Relaxed structures from a DFT study of the reaction In (adatom) + Si (top layer) → In (top layer) + Si (adatom) (incorporation of an adatom) on clean Si(001)-2×1, strained by −3.0% in its plane

They can include metastable forms and reference structures, such as a clean host or a free molecule. Learned potentials proposed many of the starting structures, and made any amorphous part.

A slab (H32InSi112, net moment 1 μB), relaxed in r2SCAN+rVV10 with the first 64 atoms held:
145
Lattice="14.9135 0 0 0 14.9135 0 0 0 25" pbc="T T F"
H 1.864 0.753 6
H 5.593 0.753 6
H 9.321 0.753 6
H 13.049 0.753 6
H 1.864 2.975 6
H 5.593 2.975 6
H 9.321 2.975 6
H 13.049 2.975 6
H 1.864 4.482 6
H 5.593 4.482 6
H 9.321 4.482 6
H 13.049 4.482 6
H 1.864 6.704 6
H 5.593 6.704 6
H 9.321 6.704 6
H 13.049 6.704 6
H 1.864 8.21 6
H 5.593 8.21 6
H 9.321 8.21 6
H 13.049 8.21 6
H 1.864 10.432 6
H 5.593 10.432 6
H 9.321 10.432 6
H 13.049 10.432 6
H 1.864 11.938 6
H 5.593 11.938 6
H 9.321 11.938 6
H 13.049 11.938 6
H 1.864 14.16 6
H 5.593 14.16 6
H 9.321 14.16 6
H 13.049 14.16 6
Si 1.864 1.864 6.993
Si 5.593 1.864 6.993
Si 9.321 1.864 6.993
Si 13.049 1.864 6.993
Si 1.864 5.593 6.993
Si 5.593 5.593 6.993
Si 9.321 5.593 6.993
Si 13.049 5.593 6.993
Si 1.864 9.321 6.993
Si 5.593 9.321 6.993
Si 9.321 9.321 6.993
Si 13.049 9.321 6.993
Si 1.864 13.049 6.993
Si 5.593 13.049 6.993
Si 9.321 13.049 6.993
Si 13.049 13.049 6.993
Si 0 1.864 8.38
Si 3.728 1.864 8.38
Si 7.457 1.864 8.38
Si 11.185 1.864 8.38
Si 0 5.593 8.38
Si 3.728 5.593 8.38
Si 7.457 5.593 8.38
Si 11.185 5.593 8.38
Si 0 9.321 8.38
Si 3.728 9.321 8.38
Si 7.457 9.321 8.38
Si 11.185 9.321 8.38
Si 0 13.049 8.38
Si 3.728 13.049 8.38
Si 7.457 13.049 8.38
Si 11.185 13.049 8.38
Si 11.24 0.001 9.768
Si 3.745 3.732 9.767
Si 7.408 3.734 9.782
Si 11.206 3.727 9.759
Si 14.874 3.733 9.778
Si 7.465 7.446 9.751
Si 3.78 7.457 9.766
Si 11.242 7.455 9.768
Si 14.897 7.454 9.762
Si 3.73 11.185 9.763
Si 7.418 11.19 9.764
Si 11.192 11.189 9.757
Si 14.851 11.189 9.766
Si 3.778 14.911 9.78
Si 7.416 14.908 9.778
Si 14.902 14.911 9.78
Si 9.318 3.743 11.081
Si 1.859 3.753 11.1
Si 1.881 7.48 11.075
Si 9.348 7.457 11.081
Si 1.827 11.209 11.079
Si 9.309 11.169 11.085
Si 1.89 14.898 11.104
Si 9.332 14.909 11.058
Si 13.071 0.006 11.244
Si 5.558 3.712 11.242
Si 13.026 3.715 11.226
Si 5.642 7.417 11.19
Si 13.076 7.457 11.23
Si 5.572 11.221 11.196
Si 13.007 11.213 11.217
Si 5.597 14.883 11.274
Si 1.87 1.874 12.443
Si 9.318 1.862 12.419
Si 1.769 9.339 12.44
Si 9.305 13.047 12.431
Si 1.899 5.642 12.472
Si 9.349 5.603 12.468
Si 5.64 9.314 12.525
Si 9.302 9.307 12.468
Si 1.883 13.037 12.489
Si 13.038 5.576 12.639
Si 12.992 9.346 12.616
Si 5.58 1.851 12.684
Si 13.048 1.868 12.679
Si 5.604 5.583 12.668
Si 5.534 13.014 12.73
Si 13.035 13.06 12.672
Si 3.688 9.306 13.747
Si 7.548 5.386 13.925
Si 7.484 9.493 13.922
Si 3.641 1.716 14.005
Si 11.087 1.764 13.972
Si 0.09 1.982 13.981
Si 7.543 1.96 13.96
Si 0.062 5.474 13.954
Si 3.695 5.698 14.031
Si 11.155 5.756 14.025
Si 11.117 9.178 14.004
Si 14.886 9.528 13.962
Si 0.063 12.935 13.98
Si 7.521 12.919 13.97
Si 11.082 13.159 13.978
Si 3.591 12.998 14.091
Si 10.2 3.767 14.712
Si 0.769 7.521 14.679
Si 10.169 11.164 14.709
Si 0.978 14.904 14.735
Si 8.454 14.892 14.717
Si 2.751 3.707 14.756
In 8.58 7.463 15.153
Si 2.803 11.05 15.211
Si 3.037 7.589 15.295
Si 10.648 0.005 15.514
Si 0.537 3.743 15.5
Si 8.001 3.701 15.52
Si 0.426 11.203 15.541
Si 7.963 11.176 15.518
Si 3.174 14.865 15.51
Si 11.132 7.477 15.666
Si 4.296 9.459 16.059
